Relaxed structures: P-6m2 WC(11-20) on P63/mmc ZrNi3(10-10)

3 cells of WC(11-20) on 2 of ZrNi3(10-10), with [1-100] along [1-210]; the film is strained by +4.3% and +0.3% in the plane and −1.2% along its normal. The learned potential PET-MAD placed the film on the substrate, for up to three pairs of terminations. DFT then relaxed up to 6 Å on each side of the interface, with the rest of the substrate held and the rest of the film rigid, and the same atoms of each slab alone.

The interface (24 C, 36 Ni, 24 W and 12 Zr atoms), relaxed in r2SCAN+rVV10:
96
Lattice="0 5.2483 0 -8.5268 0 0 0 0 38.4" pbc="T T F"
Zr -7.458 2.626 7.377
Zr -3.194 2.626 7.377
Ni -7.461 0 7.542
Ni -3.198 0 7.542
Ni -5.327 1.2 8.092
Ni -1.063 1.2 8.092
Ni -5.329 4.05 8.093
Ni -1.065 4.05 8.093
Ni -7.458 1.252 9.562
Ni -3.195 1.252 9.562
Ni -7.459 3.999 9.561
Ni -3.196 3.999 9.561
Ni -5.329 0.001 10.265
Ni -1.065 0.001 10.265
Zr -5.328 2.626 10.291
Zr -1.064 2.626 10.291
Zr -7.46 0 11.871
Zr -3.197 0 11.871
Ni -7.461 2.625 11.948
Ni -3.197 2.625 11.948
Ni -5.329 1.4 12.654
Ni -1.066 1.4 12.654
Ni -5.329 3.848 12.654
Ni -1.066 3.848 12.654
Ni -7.461 1.4 14.068
Ni -3.198 1.4 14.068
Ni -7.461 3.848 14.068
Ni -3.198 3.848 14.068
Ni -5.353 2.623 14.776
Ni -1.04 2.623 14.776
Zr -5.359 5.245 14.874
Zr -1.034 5.245 14.874
Ni -3.195 0.02 16.416
Zr -3.194 2.631 16.355
Zr -7.458 2.618 16.5
Ni -7.458 5.221 16.655
Ni -5.339 1.268 17.14
Ni -1.048 1.267 17.14
Ni -5.341 3.978 17.171
Ni -1.046 3.978 17.17
Ni -3.19 4.034 18.474
Ni -3.188 1.225 18.569
Ni -7.452 1.12 18.833
Ni -7.451 4.03 19.01
Ni -5.144 0.034 19.074
Ni -1.232 0.032 19.076
Zr -5.267 2.605 19.528
Zr -1.11 2.603 19.527
W -3.181 0.068 21.07
C -7.444 3.666 21.094
W -6.057 0.073 21.213
W -0.305 0.073 21.212
C -4.603 3.79 21.308
C -1.76 3.79 21.308
C -4.589 1.025 22.518
C -1.772 1.025 22.518
W -6.024 2.753 22.529
W -3.181 2.766 22.517
W -0.337 2.753 22.529
C -7.445 1.038 22.563
W -6.02 0.141 24
W -3.181 0.141 23.971
W -0.342 0.141 24
C -7.444 3.647 23.984
C -4.596 3.64 23.988
C -1.766 3.64 23.988
C -7.444 1.026 25.43
C -4.596 1.026 25.423
C -1.765 1.026 25.423
W -6.022 2.762 25.413
W -3.181 2.762 25.41
W -0.34 2.762 25.413
W -6.022 0.14 26.858
W -3.18 0.14 26.858
W -0.337 0.14 26.858
C -7.446 3.644 26.854
C -4.604 3.644 26.854
C -1.761 3.644 26.854
C -7.445 1.021 28.282
C -4.603 1.021 28.282
C -1.761 1.021 28.282
W -6.023 2.782 28.28
W -3.181 2.782 28.28
W -0.338 2.782 28.28
C -7.444 3.666 29.739
C -4.602 3.666 29.739
C -1.76 3.666 29.739
W -6.022 0.145 29.771
W -3.18 0.145 29.771
W -0.337 0.145 29.771
C -7.443 1.159 31.02
C -4.601 1.159 31.02
C -1.758 1.159 31.02
W -6.024 2.628 31.012
W -3.181 2.628 31.012
W -0.339 2.628 31.012

The strained slab of P-6m2 WC(11-20) alone (24 C and 24 W atoms), relaxed in r2SCAN+rVV10:
48
Lattice="0 5.2483 0 -8.5268 0 0 0 0 23.04" pbc="T T F"
W -6.017 0.016 6.629
W -3.175 0.016 6.629
W -0.333 0.016 6.629
C -7.438 3.795 6.679
C -4.596 3.795 6.679
C -1.754 3.795 6.679
C -7.438 1.051 7.914
C -4.596 1.051 7.914
C -1.754 1.051 7.914
W -6.017 2.769 7.921
W -3.175 2.769 7.921
W -0.333 2.769 7.921
W -6.017 0.15 9.37
W -3.175 0.15 9.37
W -0.333 0.15 9.37
C -7.439 3.65 9.373
C -4.596 3.65 9.373
C -1.754 3.65 9.373
C -7.438 1.032 10.813
C -4.596 1.032 10.813
C -1.754 1.032 10.813
W -6.018 2.765 10.798
W -3.175 2.765 10.798
W -0.333 2.765 10.798
W -6.016 0.143 12.247
W -3.174 0.143 12.247
W -0.332 0.143 12.247
C -7.44 3.647 12.243
C -4.598 3.647 12.243
C -1.756 3.647 12.243
C -7.44 1.025 13.671
C -4.598 1.025 13.671
C -1.755 1.025 13.671
W -6.017 2.785 13.668
W -3.175 2.785 13.668
W -0.333 2.785 13.668
C -7.439 3.669 15.127
C -4.597 3.669 15.127
C -1.754 3.669 15.127
W -6.016 0.148 15.16
W -3.174 0.148 15.16
W -0.332 0.148 15.16
C -7.437 1.162 16.408
C -4.595 1.162 16.408
C -1.753 1.162 16.408
W -6.018 2.632 16.401
W -3.176 2.632 16.401
W -0.333 2.632 16.401

The interface (24 C, 36 Ni, 24 W and 12 Zr atoms), relaxed in r2SCAN+rVV10:
96
Lattice="0 5.2483 0 -8.5268 0 0 0 0 38.4" pbc="T T F"
Ni -7.46 1.227 7.428
Ni -3.197 1.227 7.428
Ni -7.462 4.02 7.428
Ni -3.198 4.02 7.428
Ni -5.33 0 8.037
Ni -1.067 0 8.037
Zr -5.328 2.625 8.133
Zr -1.065 2.625 8.133
Zr -7.462 0 9.626
Zr -3.198 0 9.626
Ni -7.461 2.625 9.758
Ni -3.197 2.625 9.758
Ni -5.33 1.412 10.46
Ni -1.066 1.412 10.46
Ni -5.33 3.836 10.459
Ni -1.066 3.836 10.459
Ni -7.461 1.403 11.871
Ni -3.197 1.403 11.871
Ni -7.461 3.847 11.872
Ni -3.198 3.847 11.872
Ni -5.329 2.624 12.574
Ni -1.066 2.624 12.574
Zr -5.329 0 12.676
Zr -1.066 0 12.676
Zr -7.461 2.624 14.191
Zr -3.198 2.624 14.191
Ni -7.461 0 14.292
Ni -3.198 0 14.292
Ni -5.329 1.228 14.986
Ni -1.066 1.228 14.986
Ni -5.33 4.037 14.971
Ni -1.065 4.037 14.97
Ni -3.197 1.209 16.448
Ni -3.197 4.043 16.4
Ni -7.46 4.073 16.422
Ni -7.46 1.208 16.464
Ni -5.339 0.013 17.069
Ni -1.054 0.014 17.069
Zr -5.38 2.697 17.172
Zr -1.013 2.697 17.172
Ni -3.196 2.511 18.628
Zr -3.196 4.978 18.861
Ni -7.459 2.448 18.998
Zr -7.46 5.028 19.031
Ni -5.144 1.244 19.184
Ni -1.248 1.244 19.185
Ni -5.204 3.729 19.807
Ni -1.188 3.728 19.809
C -4.638 0.176 21.024
C -1.751 0.176 21.024
W -3.195 1.809 21.071
W -6.089 1.826 21.224
W -0.3 1.826 21.224
C -7.458 0.243 21.251
W -3.195 4.47 22.39
C -4.59 2.724 22.505
C -1.799 2.724 22.505
W -6.035 4.488 22.454
W -0.354 4.488 22.454
C -7.458 2.791 22.571
C -7.458 0.109 23.946
C -4.605 0.092 23.902
C -1.784 0.092 23.902
W -3.195 1.843 23.934
W -6.031 1.85 23.968
W -0.358 1.85 23.968
W -3.195 4.467 25.346
C -7.458 2.741 25.39
C -4.609 2.733 25.378
C -1.78 2.733 25.378
W -6.034 4.47 25.359
W -0.356 4.47 25.359
C -7.46 0.1 26.807
C -4.618 0.1 26.807
C -1.776 0.1 26.807
W -6.036 1.843 26.811
W -3.194 1.843 26.811
W -0.351 1.843 26.811
C -7.459 2.725 28.235
C -4.617 2.725 28.235
C -1.775 2.725 28.235
W -6.037 4.485 28.233
W -3.195 4.485 28.233
W -0.352 4.485 28.233
C -7.458 0.122 29.692
C -4.616 0.122 29.692
C -1.774 0.122 29.692
W -6.036 1.849 29.724
W -3.194 1.849 29.724
W -0.351 1.849 29.724
C -7.457 2.863 30.972
C -4.615 2.863 30.972
C -1.772 2.863 30.972
W -6.038 4.332 30.965
W -3.195 4.332 30.965
W -0.353 4.332 30.965
